Relaxed structures: amorphous As34Sb33Te33

A learned potential made each cell by melting and quenching, and DFT then relaxed it at 0 K.

A cell of the glass, with its volume free (As33Sb33Te33), relaxed in r2SCAN+rVV10:
99
Lattice="14.6367 0 0 0 14.6367 0 0 0 14.6367" pbc="T T T"
As 3.751 13.975 0.064
Sb 7.364 14.57 0.314
Sb 10.935 1.744 0.554
Te 2.058 2.903 0.595
Te 13.877 5.822 0.896
Sb 1.458 8.069 0.877
Te 3.426 10.284 1.061
As 5.123 0.991 1.315
As 1.261 11.773 1.403
As 13.103 13.391 1.441
As 10.82 4.227 1.523
As 13.254 1.192 1.747
Sb 7.634 6.684 1.713
Te 10.55 8.406 1.75
As 14.357 9.912 1.857
Sb 10.577 12.594 2.124
Sb 9.238 0.519 2.505
Te 8.353 4.077 2.532
Te 6.338 12.055 2.643
Te 4.996 5.853 2.756
Te 1.984 1.025 2.985
As 7.574 8.845 3.299
As 14.164 6.141 3.505
As 1.66 7.388 3.547
Sb 0.596 3.516 3.804
Sb 3.846 12.891 3.801
As 12.353 0.897 3.998
Sb 5.025 8.377 4.025
As 0.54 9.494 4.196
As 8.115 12.643 4.5
Sb 4.348 2.716 4.555
Sb 14.433 13.866 4.773
Sb 12.444 7.775 4.933
Te 10.747 5.473 5.086
As 6.947 0.079 5.207
As 9.125 9.044 5.247
Sb 2.821 10.537 5.227
Te 12.46 11.855 5.183
As 13.231 2.745 5.408
As 2.494 4.392 5.504
Sb 8.182 6.607 6.037
As 3.345 0.878 6.218
Te 6.502 3.633 6.247
As 4.948 13.628 6.188
Te 7.61 10.865 6.445
As 14.433 1.057 6.763
Te 5.386 7.891 6.811
Te 1.624 12.464 6.949
Sb 2.611 7.181 6.957
Te 13.801 6.691 7.266
Sb 14.005 10.463 7.307
Te 10.017 2.233 7.39
Sb 8.408 14.546 7.46
As 1.743 3.578 7.735
Te 11.246 9.181 7.802
Sb 10.579 11.91 7.87
Sb 11.515 5.054 8.037
Sb 12.29 0.558 8.387
As 3.42 1.893 8.422
Te 8.99 6.287 8.734
Sb 5.606 3.369 8.831
As 3 5.399 8.92
Te 1.895 9.222 8.873
Te 5.105 11.537 9.172
Te 13.138 12.259 9.364
Te 6.63 0.64 9.496
Te 13.72 2.479 9.827
As 5.28 7.328 10.293
Sb 1.21 6.769 10.413
Te 1.582 14.08 10.377
Te 9.173 11.908 10.462
Sb 6.829 9.686 10.552
Sb 8.838 2.431 10.695
Te 12.389 5.914 10.851
Sb 11.244 10.062 11.18
Te 10.615 0.29 11.447
Sb 3.475 12.215 11.435
Sb 3.247 8.363 11.739
As 2.048 1.561 11.85
As 4.502 1.668 11.902
As 10.837 4.172 11.993
Sb 9.275 8.219 12.284
Sb 12.57 2.154 12.425
Te 6.191 6.155 12.417
As 5.087 14.019 12.648
Te 2.071 4.934 12.8
Te 14.619 9.568 12.821
Te 5.812 10.345 13.082
Sb 13.204 13.178 13.392
Te 7.887 2.439 13.498
As 11.972 10.833 13.647
As 0.948 11.881 13.561
As 3.846 6.61 13.76
As 1.664 0.578 14.05
Sb 11.654 7.351 14.012
As 9.979 5.292 14.061
Te 9.625 12.189 14.065
Sb 4.963 3.019 14.202
Sb 8.281 9.648 14.568

A cell of the glass, with its volume free (As35Sb33Te33), relaxed in r2SCAN+rVV10:
101
Lattice="14.6869 0 0 0 14.6869 0 0 0 14.6869" pbc="T T T"
Sb 0.131 3.859 0.038
Te 2.886 7.512 0.045
Sb 4.71 3.016 0.268
Te 13.502 8.104 0.529
Sb 1.498 14.304 0.479
Sb 10.36 6.434 0.648
As 5.326 8.471 0.563
As 6.798 14.183 0.639
As 7.808 5.312 0.68
Te 8.705 9.012 0.968
Te 1.467 11.547 1.23
As 4.391 13.974 1.242
Te 11.924 3.844 1.271
Sb 8.955 3.028 1.617
Sb 9.884 11.806 1.594
Te 10.773 14.613 1.89
As 2.068 4.524 2.283
As 6.928 1.212 2.453
As 4.455 1.447 2.467
Sb 1.746 8.396 2.552
Te 12.192 10.797 2.833
As 5.334 9.234 2.881
Te 4.501 5.42 3.057
Te 14.027 1.2 3.233
Sb 4.233 12.008 3.176
As 0.594 6.123 3.39
Sb 7.786 7.923 3.426
Te 10.275 6.158 3.527
Te 7.045 12.07 3.69
As 3.853 7.736 4.134
Sb 1.608 2.533 4.178
Sb 0.044 13.05 4.228
Sb 10.206 14.117 4.594
Sb 12.616 7.285 4.773
Sb 7.335 14.623 4.836
Sb 6.888 3.632 4.914
Te 10.779 2.145 5.063
Sb 9.118 9.87 5.241
Te 0.917 10.25 5.178
Te 2.621 14.015 5.205
As 12.891 4.64 5.49
As 1.863 5.862 5.526
Te 6.665 6.212 6.112
Te 4.641 2.458 6.183
As 0.5 3.953 6.176
Sb 3.25 11.411 6.281
As 8.681 2.557 6.621
Te 6.784 9.5 6.792
Te 10.802 8.116 6.853
Sb 13.489 13.543 6.877
As 0.588 7.357 7.026
Sb 9.603 5.124 7.081
Te 13.356 10.85 7.616
Te 5.899 13.315 7.61
As 12.241 4.967 7.836
As 2.688 8.286 7.941
As 9.813 11.556 7.927
As 3.564 5.97 8.254
Sb 6.103 1.438 8.383
Sb 1.849 1.55 8.403
Sb 12.525 2.378 8.384
Sb 9.604 14.124 8.648
As 2.16 11.646 8.715
As 0.841 13.718 8.699
As 0.144 5.726 8.902
Sb 6.028 6.716 8.973
Sb 7.637 10.735 9.199
As 11.592 11.089 9.629
As 6.861 4.257 9.686
Sb 9.379 5.099 9.967
Te 13.965 7.978 10.017
Sb 4.318 12.637 9.997
Te 3.968 1.749 10.247
As 11.842 13.507 10.161
Te 10.422 2.376 10.261
As 2.265 5.873 10.344
As 1.895 8.327 10.337
Te 14.653 2.48 10.351
Te 8.948 8.479 10.482
As 4.643 10.14 10.963
Te 7.962 13.789 10.959
Sb 14.639 13.763 11.474
Te 14.27 10.984 11.716
Te 5.179 6.896 11.945
As 6.023 4.366 12.031
Te 12.098 5.615 12.127
As 6.6 10.563 12.436
Sb 10.443 13.928 12.451
As 7.445 8.199 12.609
Te 2.817 13.581 12.659
As 8.269 4.548 13.064
Sb 14.601 6.422 13.222
Sb 2.879 10.636 13.166
Sb 12.411 3.021 13.263
Te 2.393 2.549 13.354
Te 10.52 11.275 13.511
As 6.296 1.214 13.603
As 8.599 2.143 13.73
Te 13.447 14.299 14.212
As 5.235 10.836 14.501
Sb 13.452 11.099 14.606

A cell of the glass, with its volume free (As33Sb33Te33), relaxed in r2SCAN+rVV10:
99
Lattice="14.6 0 0 0 14.6 0 0 0 14.6" pbc="T T T"
As 6.965 10.409 0.365
Sb 11.404 13.002 0.358
Sb 6.028 6.524 0.76
As 14.431 4.578 0.864
Te 5.546 12.542 0.919
As 9.893 1.071 0.999
Sb 8.181 3.175 1.019
Te 11.858 10.21 1.029
Te 1.428 10.831 0.957
As 5.081 8.968 1.116
Te 2.426 0.294 1.436
As 10.113 4.949 1.641
Te 13.107 6.762 1.627
As 13.191 2.589 1.677
Sb 5.055 1.375 1.819
Te 2.678 6.821 1.991
Sb 9.486 8.378 2.313
Te 13.559 13.641 2.576
As 7.836 10.456 2.698
As 9.542 12.28 2.677
As 11.36 3.412 3.146
As 8.174 14.323 3.196
Sb 1.163 4.729 3.257
Te 4.566 3.663 3.365
Te 7.281 6.767 3.366
Sb 13.083 10.998 3.515
Te 3.328 11.466 3.893
As 13.906 6.563 4.1
As 3.718 7.824 4.204
Te 5.509 14.466 4.254
As 14.363 2.248 4.459
Sb 8.303 3.297 4.576
As 1.852 9.426 4.571
As 10.761 11.576 4.75
As 12.022 5.133 4.848
Te 10.586 8.917 4.914
Sb 2.11 1.103 5.118
Sb 12.777 0.1 5.178
Te 9.409 0.741 5.251
Sb 5.722 2.5 5.701
As 2.949 5.949 5.656
Sb 5.432 11.43 5.805
Te 0.557 13.447 6.152
Sb 13.801 3.897 6.465
Sb 7.678 6.8 6.596
As 9.095 4.551 6.806
Te 5.272 5.307 6.853
As 2.099 9.569 7.006
As 1.323 7.213 7.057
Te 4.71 9.092 7.247
Te 2.788 2.647 7.304
Te 13.485 10.307 7.482
Te 3.975 13.131 7.586
Te 12.071 2.063 7.791
As 7.133 0.735 7.988
Te 10.766 13.044 8.174
Sb 10.951 9.296 8.382
Te 12.398 6.811 8.457
Te 7.514 11.117 8.713
Sb 8.304 2.978 9.001
Sb 0.364 12.874 9.115
As 1.922 6.98 9.419
Sb 4.883 1.02 9.482
As 0.909 4.733 9.626
Te 8.319 7.015 9.553
Sb 4.86 11.443 9.709
As 1.219 0.862 9.843
Sb 8.403 13.625 9.751
Sb 14.38 8.612 10.025
As 4.631 4.838 10.069
Sb 13.291 1.616 10.322
Sb 12.405 13.411 10.513
Sb 11.224 5.421 10.628
As 6.175 3.069 10.704
As 2.63 3.793 11.134
Te 11.315 9.836 11.195
Te 1.494 10.847 11.191
As 4.935 8.384 11.288
Sb 7.541 9.008 11.489
Te 5.568 13.577 11.529
Te 9.535 1.533 11.682
Sb 13.811 4.552 11.737
As 1.896 0.004 12.032
As 5.232 6.089 12.15
Te 14.472 7.294 12.711
Sb 11.579 7.452 12.728
Sb 8.738 4.089 12.816
As 3.039 5.343 13.092
Te 9.251 12.271 13.102
Te 14.19 13.958 13.269
Sb 14.238 11.093 13.399
Sb 3.59 9.089 13.496
Sb 8.113 0.155 13.735
Sb 3.409 11.978 13.75
Te 8.393 7.354 13.813
Sb 1.778 1.992 13.857
Te 4.386 3.168 13.877
As 11.149 4.472 14.034
As 11.806 2.138 14.264

A cell of the glass, with its volume free (As35Sb33Te33), relaxed in r2SCAN+rVV10:
101
Lattice="14.6404 0 0 0 14.6404 0 0 0 14.6404" pbc="T T T"
As 10.829 6.492 0.071
Te 4.839 9.047 0.196
Te 12.18 3.301 0.307
Sb 7.399 5.72 0.549
Sb 7.045 1.144 0.799
Sb 14.119 12.548 0.945
Te 4.724 5.444 1.371
Sb 1.284 3.719 1.84
Sb 11.241 0.52 1.935
As 12.325 9.304 1.89
Te 4.679 13.366 2.131
Sb 6.603 11.297 2.275
Sb 0.791 0.018 2.355
As 10.572 10.988 2.36
As 11.286 7.121 2.458
Te 1.185 6.391 2.574
As 13.35 3.474 2.687
Te 1.345 10.423 2.735
As 12.176 12.78 2.807
Sb 5.414 3.124 2.874
As 8.266 5.339 3.079
As 10.4 4.085 3.26
As 13.3 1.158 3.537
As 9.073 7.658 3.535
As 8.021 13.234 3.633
As 9.447 1.793 3.745
Sb 3.497 8.564 3.768
As 13.882 9.176 3.855
Te 3.025 2.458 4.157
As 5.926 14.395 4.33
Te 5.728 10.163 4.724
As 10.454 10.274 4.741
Te 1.437 13.12 4.706
As 6.721 4.426 4.869
Sb 13.093 6.198 5.079
As 12.86 10.947 5.232
As 5.28 6.35 5.342
Sb 2.607 5.312 5.365
As 10.811 4.817 5.626
As 10.896 1.743 5.735
As 9.05 12.223 5.677
As 9.106 6.609 5.83
Te 14.551 3.957 6.044
Te 11.231 13.746 5.965
As 1.27 0.727 6.139
Sb 4.602 12.91 6.205
Te 2.268 8.175 6.288
Te 7.173 1.03 6.815
Sb 13.959 9.965 7.501
As 14.291 13.988 7.462
As 3.275 0.365 7.579
Te 3.772 3.971 7.646
As 9.403 2.131 7.672
Te 10.1 8.134 7.688
Sb 12.751 7.263 7.775
Sb 6.981 13.009 7.997
Sb 5.245 6.535 8.062
Sb 12.479 4.21 8.606
Sb 7.594 4.803 8.626
Te 6.451 9.672 8.557
As 1.551 2.976 8.708
Sb 3.72 10.702 8.8
Te 11.833 11.17 8.924
Sb 10.408 14.594 8.88
Te 1.737 13.413 9.048
Te 13.064 1.033 9.165
As 0.206 4.738 9.834
Te 6.361 2.571 9.945
Te 4.91 13.008 10.129
Sb 2.139 7.049 10.226
As 0.289 8.839 10.501
Sb 13.439 12.504 10.884
Te 8.406 5.987 11.047
Te 9.148 11.788 11.012
As 7.156 9.366 11.098
Te 2.464 2.57 11.187
Te 11.334 4.422 11.153
As 3.586 9.507 11.216
Sb 12.854 7.189 11.268
Te 9.941 1.29 11.516
Te 5.89 7.063 11.649
As 10.985 9.227 11.61
As 14.535 3.107 11.681
Sb 7.716 14.032 11.819
As 1.479 10.223 12.282
Sb 5.934 3.599 12.534
Sb 5.435 10.957 12.629
Sb 11.401 13.493 12.623
Sb 1.862 14.199 12.72
Te 2.5 6.129 12.897
Te 12.704 10.662 13.018
As 5.343 1.099 13.355
Sb 13.826 0.237 13.838
Te 9.585 8.642 13.778
Sb 8.442 3.301 13.944
Sb 14.586 4.63 13.916
Sb 13.396 7.272 14.1
Te 2.805 12.092 14.319
Sb 1.996 8.518 14.423
Te 3.016 1.545 14.45
Te 8.36 13.436 14.5

A cell of the glass, with its volume free (As33Sb33Te33), relaxed in r2SCAN+rVV10:
99
Lattice="14.5626 0 0 0 14.5626 0 0 0 14.5626" pbc="T T T"
Te 8.043 14.184 0.089
Sb 4.557 0.814 0.222
Sb 14.513 5.022 0.196
Te 3.443 5.643 0.238
As 1.223 9.837 0.178
Te 11.693 4.815 0.871
Te 6.37 10.908 0.945
As 11.393 13.571 0.851
Sb 4.94 8.232 0.99
Sb 14.053 13.39 1.384
Sb 8.81 9.662 1.471
As 10.589 1.198 1.629
As 6.651 3.155 1.712
As 14.202 7.242 1.661
Sb 8.012 5.526 1.938
As 2.854 1.854 2.002
As 1.837 8.252 2.028
As 12.578 2.603 2.085
Sb 4.263 4.096 2.499
Te 13.149 10.923 3.064
Te 2.99 11.913 3.17
Sb 6.1 14.285 3.304
Te 6.254 7.2 3.393
Te 9.35 11.704 3.435
Te 0.878 4.335 3.502
Te 14.421 0.358 3.732
Sb 12.829 5.997 3.865
As 3.767 0.833 4.064
As 6.944 2.23 4.056
Sb 1.052 9.928 4.093
Te 10.152 0.546 4.178
Sb 11.756 2.87 4.66
Sb 9.292 4.422 4.755
Sb 6.484 10.498 4.897
Sb 2.265 6.245 5.025
Te 10.346 7.019 5.045
Sb 1.982 13.57 5.235
As 4.764 2.743 5.322
Sb 12.677 12.598 5.642
As 6.792 13.111 5.647
Te 14.314 7.53 5.79
Sb 10.717 10.478 5.833
Te 3.9 9.758 5.975
Sb 1.067 2.714 6.477
Te 6.396 5.723 6.605
Te 0.361 11.354 6.773
As 4.791 13.71 6.968
As 5.748 1.41 7.219
As 8.876 3.557 7.322
As 2.51 4.845 7.329
Sb 7.895 9.375 7.282
As 9.02 11.844 7.467
Te 13.215 3.385 7.834
Te 10.385 1.355 7.86
Sb 4.339 7.742 7.925
Te 11.791 8.469 8.299
Te 1.814 0.727 8.446
As 10.311 5.109 8.654
Sb 0.495 6.058 8.66
As 5.754 9.86 8.794
Te 12.436 13.29 8.785
Sb 8.1 0.153 9.081
Sb 4.086 2.26 9.16
Sb 6.551 4.568 9.152
Te 1.827 8.526 9.199
As 5.6 12.916 9.22
As 10.436 11.684 9.495
As 8.439 6.384 9.721
As 14.168 11.424 9.851
Te 3.211 11.941 10.024
Sb 14.013 2.4 10.392
As 13.105 9.235 10.417
As 10.214 3.584 10.659
Te 4.59 5.981 10.81
Te 1.423 4.352 10.897
As 9.562 13.47 10.946
As 7.482 1.886 11.034
Sb 10.428 9.104 10.966
Sb 5.201 0.358 11.062
Te 6.664 9.32 11.197
As 12.682 6.15 11.288
As 12.279 3.803 11.906
As 9.032 5.407 11.915
Sb 1.34 14.145 12.147
Sb 4.602 11.105 12.394
Te 14.127 11.917 12.475
Sb 7.851 12.175 12.606
As 10.824 6.945 12.669
As 14.538 6.881 12.796
Sb 11.731 0.056 12.908
Te 3.126 2.446 12.944
Te 2.898 8.869 12.886
Sb 5.365 4.446 13.022
Sb 9.199 1.762 13.227
Te 10.107 10.741 13.606
Te 14.255 1.203 13.976
Te 7.112 7.006 14.103
As 13.574 8.687 14.254
Te 2.8 13.149 14.345

A cell of the glass, with its volume free (As35Sb33Te33), relaxed in r2SCAN+rVV10:
101
Lattice="14.6623 0 0 0 14.6623 0 0 0 14.6623" pbc="T T T"
Sb 12.499 14.288 0.285
Te 8.616 12.755 0.788
Te 10.529 1.653 0.996
As 14.455 8.864 0.963
Te 0.317 1.157 1.054
As 6.101 4.229 1.122
Sb 4.265 13.565 1.144
As 3.232 7.005 1.201
As 3.804 3.382 1.498
Sb 5.927 6.947 1.46
Sb 10.256 10.554 1.654
Sb 1.446 12.969 1.84
Te 1.893 10.058 2.034
Sb 12.449 5.909 2.074
As 0.339 5.25 2.23
Te 5.789 10.095 2.172
As 7.021 1.213 2.449
Te 12.202 12.563 2.546
Te 9.187 6.928 2.74
Te 12.861 8.538 3.071
As 4.708 0.65 3.159
Sb 14.243 2.83 3.226
As 7.085 3.509 3.228
As 3.094 4.456 3.667
Sb 9.885 4.294 3.787
Sb 8.091 10.582 3.756
As 5.695 6.845 4.208
Sb 8.457 14.428 4.286
Te 10.851 1.39 4.633
As 1.816 2.587 4.708
Sb 1.667 13.049 4.778
Te 5.342 13.376 4.903
Te 14.649 10.771 4.953
Sb 8.049 7.956 5.083
Sb 5.299 4.333 5.167
Te 1.759 7.034 5.189
Te 12.434 5.027 5.315
Te 14.017 14.58 5.266
Te 10.578 12.097 5.547
Sb 4.149 8.532 5.654
Te 8.665 4.781 6.393
Te 11.038 8.637 6.436
Sb 0.738 4.208 6.719
Te 7.793 0.721 6.883
Te 6.544 11.042 6.898
Sb 0.144 8.526 6.977
Sb 13.071 12.469 6.964
As 4.014 14.395 7.014
Sb 10.356 1.974 7.364
Sb 11.04 5.998 7.532
As 3.082 12.161 7.61
Te 3.311 4.566 7.842
Te 5.408 7.268 7.914
Sb 9.093 12.536 7.93
Te 14.104 2.029 8.242
As 2.181 9.23 8.525
Te 10.006 9.739 8.846
As 0.972 12.806 8.79
As 5.663 13.866 8.837
Te 11.48 14.32 8.76
Te 14.22 6.41 9.144
Sb 6.997 9.411 9.154
Sb 2.8 1.433 9.493
Sb 6.849 4.394 9.637
Sb 2.302 6.756 9.78
As 4.046 12.328 9.927
As 13.152 10.658 10.077
As 5.402 1.284 10.249
As 1.002 10.708 10.177
Sb 8.54 6.654 10.337
Sb 9.167 2.884 10.586
Sb 13.862 3.634 10.612
As 2.18 13.801 10.748
As 10.655 5.115 11.043
Te 7.376 11.996 11.101
As 12.981 12.79 11.347
Te 1.845 3.166 11.527
Sb 9.19 14.124 11.489
Te 5.125 8.343 11.754
As 10.052 10.283 11.984
Sb 12.48 9.024 12.114
Te 12.297 1.545 12.184
As 5.442 14.459 12.246
Te 5.789 4.005 12.274
Te 1.105 8.167 12.495
Sb 7.312 7.064 12.942
As 10.936 12.475 12.853
As 14.347 5.915 13.014
As 8.021 2.859 13.075
As 7.544 0.446 13.419
Te 0.024 12.239 13.364
Sb 10.371 5.16 13.672
Te 3.635 0.878 13.872
As 8.84 9.239 13.889
Sb 3.307 9.036 14.129
Sb 6.814 11.04 14.05
As 12.112 3.191 14.248
As 12.396 6.851 14.211
As 3.101 5.036 14.397
As 12.977 10.504 14.387
As 0.711 4.385 14.65
